Relaxed structures: Pn-3m SiC2N4(100) on I-42d CuGaSe2(110)

3 cells of SiC2N4(100) on 3 of CuGaSe2(110), with [010] along [1-11]; the film is strained by +2.4% and −3.2% in the plane and +0.9% along its normal. The learned potential PET-MAD placed the film on the substrate, for up to three pairs of terminations. DFT then relaxed up to 6 Å on each side of the interface, with the rest of the substrate held and the rest of the film rigid, and the same atoms of each slab alone.

The interface (C36Cu36Ga36N72Se72Si18), relaxed in r2SCAN+rVV10:
270
Lattice="6.7912 0 0 0.2424 19.2926 0 0 0 56" pbc="T T F"
Se 3.39 2.473 7.297
Se 1.207 8.904 7.297
Se 5.816 15.335 7.297
Se 5.645 5.7 7.639
Se 3.462 12.131 7.639
Se 1.279 18.562 7.639
Ga 3.076 0.388 8.218
Cu 5.298 3.41 8.243
Ga 0.893 6.819 8.218
Cu 3.115 9.841 8.243
Ga 5.502 13.249 8.218
Cu 0.932 16.271 8.243
Cu 2.5 3.028 9.439
Cu 0.317 9.459 9.439
Cu 4.925 15.889 9.439
Ga 6.724 0.004 9.637
Se 2.306 5.522 9.647
Ga 4.541 6.434 9.637
Se 6.915 11.953 9.647
Ga 2.358 12.865 9.637
Se 4.732 18.384 9.647
Se 0.097 2.422 9.652
Se 4.706 8.853 9.652
Se 2.523 15.284 9.652
Se 3.437 2.401 11.583
Ga 5.724 3.226 11.607
Se 5.72 5.647 11.627
Cu 1.205 6.423 11.592
Se 1.254 8.832 11.583
Ga 3.541 9.657 11.607
Se 3.537 12.078 11.627
Cu 5.814 12.854 11.592
Se 5.863 15.263 11.583
Ga 1.358 16.087 11.607
Se 1.354 18.509 11.627
Cu 3.631 19.285 11.592
Cu 0 0 13.586
Se 6.813 2.399 13.601
Ga 2.304 3.215 13.586
Se 2.343 5.639 13.57
Cu 4.608 6.431 13.586
Se 4.63 8.83 13.601
Ga 0.121 9.646 13.586
Se 0.16 12.07 13.57
Cu 2.425 12.862 13.586
Se 2.447 15.261 13.601
Ga 4.729 16.077 13.586
Se 4.769 18.501 13.57
Se 5.721 5.615 15.548
Se 3.538 12.045 15.548
Se 1.355 18.476 15.548
Ga 3.396 0 15.564
Se 3.435 2.424 15.579
Cu 5.7 3.215 15.564
Ga 1.213 6.431 15.564
Se 1.252 8.855 15.579
Cu 3.517 9.646 15.564
Ga 5.821 12.862 15.564
Se 5.86 15.286 15.579
Cu 1.334 16.077 15.564
Ga 0 0 17.542
Se 0.039 2.424 17.526
Cu 2.304 3.215 17.542
Ga 4.608 6.431 17.542
Se 4.647 8.855 17.526
Cu 0.121 9.646 17.542
Ga 2.425 12.862 17.542
Se 2.465 15.286 17.526
Cu 4.729 16.077 17.542
Se 2.326 5.615 17.557
Se 6.934 12.045 17.557
Se 4.751 18.476 17.557
Cu 3.396 0 19.52
Se 3.417 2.399 19.504
Ga 5.7 3.215 19.52
Se 5.739 5.639 19.535
Cu 1.213 6.431 19.52
Se 1.234 8.83 19.504
Ga 3.517 9.646 19.52
Se 3.556 12.07 19.535
Cu 5.821 12.862 19.52
Se 5.842 15.261 19.504
Ga 1.334 16.077 19.52
Se 1.373 18.501 19.535
Cu 0 0 21.497
Se 6.813 2.399 21.513
Ga 2.304 3.215 21.497
Se 2.343 5.639 21.482
Cu 4.608 6.431 21.497
Se 4.63 8.83 21.513
Ga 0.121 9.646 21.497
Se 0.16 12.07 21.482
Cu 2.425 12.862 21.497
Se 2.447 15.261 21.513
Ga 4.729 16.077 21.497
Se 4.769 18.501 21.482
Ga 3.396 0 23.475
Se 3.435 2.424 23.49
Cu 5.7 3.215 23.475
Se 5.721 5.615 23.46
Ga 1.213 6.431 23.475
Se 1.252 8.855 23.49
Cu 3.517 9.646 23.475
Se 3.538 12.045 23.46
Ga 5.821 12.862 23.475
Se 5.86 15.286 23.49
Cu 1.334 16.077 23.475
Se 1.355 18.476 23.46
Se 6.788 2.43 25.415
Cu 2.231 3.268 25.369
Ga 4.614 6.47 25.433
Se 4.607 8.894 25.447
Cu 6.877 9.654 25.421
Se 4.817 18.412 25.446
Ga 0.043 0.016 25.46
Se 2.332 5.642 25.481
Se 6.921 12.048 25.501
Ga 2.425 12.866 25.459
Se 2.463 15.291 25.469
Cu 4.743 16.01 25.484
Cu 3.383 0.123 27.181
Se 3.318 2.437 27.313
Ga 5.568 3.295 27.333
Se 1.189 8.703 27.32
Se 5.804 5.697 27.383
Se 5.888 15.229 27.44
Se 1.449 18.501 27.448
Ga 3.433 9.607 27.457
Se 3.504 12.055 27.489
Cu 5.796 12.825 27.497
Ga 1.398 16.039 27.535
Cu 1.435 6.277 27.663
Cu 6.395 0.325 28.759
Cu 4.138 6.455 28.858
Cu 2.111 13.096 29.095
Ga 6.711 9.441 29.197
Ga 2.09 3.14 29.291
Se 6.487 2.605 29.375
Ga 4.821 16.075 29.434
Se 4.425 8.773 29.472
Se 6.856 11.852 29.5
Se 2.467 15.373 29.605
Se 2.26 5.447 29.732
Se 4.926 18.442 29.886
N 2.557 1.795 30.596
N 0.745 8.557 30.701
C 1.817 0.872 30.813
N 5.822 15.384 30.862
N 1.347 19.18 31.035
C 0.339 7.633 31.322
C 6.234 14.479 31.509
Si 6.566 18.833 31.527
Si 5.867 12.124 31.6
N 4.163 12.391 31.588
N 6.778 6.679 32.037
N 6.645 13.515 32.193
N 5.585 0.872 32.332
Si 5.722 5.494 32.321
C 3.632 13.211 32.333
N 4.126 5.781 32.627
N 6.166 10.762 32.556
N 6.62 17.597 32.68
N 6.181 4.019 32.85
C 3.5 6.821 32.798
C 4.502 0.861 32.872
N 2.843 7.803 32.98
N 3.109 14.04 33.022
C 0.401 3.359 33.076
C 0.183 10.181 33.235
C 0.543 16.754 33.17
N 1.339 2.679 33.318
N 3.429 0.815 33.427
N 1.168 15.894 33.727
N 0.909 9.568 33.976
Si 2.369 1.748 34.313
Si 2.309 14.811 34.301
Si 2.122 8.49 34.377
N 1.383 0.749 35.218
N 3.257 2.855 35.206
N 1.464 7.18 35.218
N 3.338 9.286 35.206
N 1.545 13.611 35.218
N 3.419 15.717 35.206
C 0.612 0.189 35.949
C 4.025 3.421 35.941
C 0.693 6.62 35.949
C 4.105 9.852 35.941
C 0.774 13.051 35.949
C 4.186 16.283 35.941
N 4.802 3.985 36.666
N 6.705 6.072 36.683
N 4.883 10.416 36.666
N 6.786 12.503 36.683
N 4.964 16.846 36.666
N 6.867 18.934 36.683
Si 5.751 5.025 37.602
Si 5.832 11.455 37.602
Si 5.913 17.886 37.602
N 6.655 3.937 38.528
N 4.837 6.11 38.522
N 6.736 10.368 38.528
N 4.918 12.541 38.522
N 6.817 16.799 38.528
N 4.999 18.972 38.522
C 3.993 0.211 39.287
C 0.627 3.412 39.298
C 4.074 6.642 39.287
C 0.707 9.842 39.298
C 4.155 13.073 39.287
C 0.788 16.273 39.298
N 1.389 2.868 40.047
N 1.469 9.299 40.047
N 1.55 15.729 40.047
N 3.233 0.734 40.055
N 3.314 7.165 40.055
N 3.395 13.596 40.055
Si 2.313 1.805 40.98
Si 2.394 8.235 40.98
Si 2.474 14.666 40.98
N 1.383 0.749 41.916
N 3.257 2.855 41.904
N 1.464 7.18 41.916
N 3.338 9.286 41.904
N 1.545 13.611 41.916
N 3.419 15.717 41.904
C 0.612 0.189 42.647
C 4.025 3.421 42.639
C 0.693 6.62 42.647
C 4.105 9.852 42.639
C 0.774 13.051 42.647
C 4.186 16.283 42.639
N 4.802 3.985 43.364
N 6.705 6.072 43.381
N 4.883 10.416 43.364
N 6.786 12.503 43.381
N 4.964 16.846 43.364
N 6.867 18.934 43.381
Si 5.764 5.015 44.256
Si 5.845 11.446 44.256
Si 5.926 17.877 44.256
N 6.778 4.061 45.221
N 4.713 5.934 45.231
N 6.859 10.492 45.221
N 4.794 12.365 45.231
N 6.94 16.923 45.221
N 4.875 18.796 45.231
C 3.895 0.404 45.471
C 3.975 6.835 45.471
C 4.056 13.265 45.471
N 3.066 1.29 45.678
N 3.147 7.721 45.678
N 3.228 14.152 45.678
C 1.033 3.918 45.781
C 1.114 10.349 45.781
C 1.195 16.78 45.781
N 2.089 3.788 46.371
N 2.17 10.218 46.371
N 2.251 16.649 46.371
Si 3.342 2.722 46.519
Si 3.423 9.152 46.519
Si 3.504 15.583 46.519
N 4.662 2.858 47.371
N 4.742 9.289 47.371
N 4.823 15.72 47.371
C 5.452 3.633 48.032
C 5.533 10.064 48.032
C 5.614 16.495 48.032
N 6.241 4.296 48.581
N 6.321 10.727 48.581
N 6.402 17.157 48.581
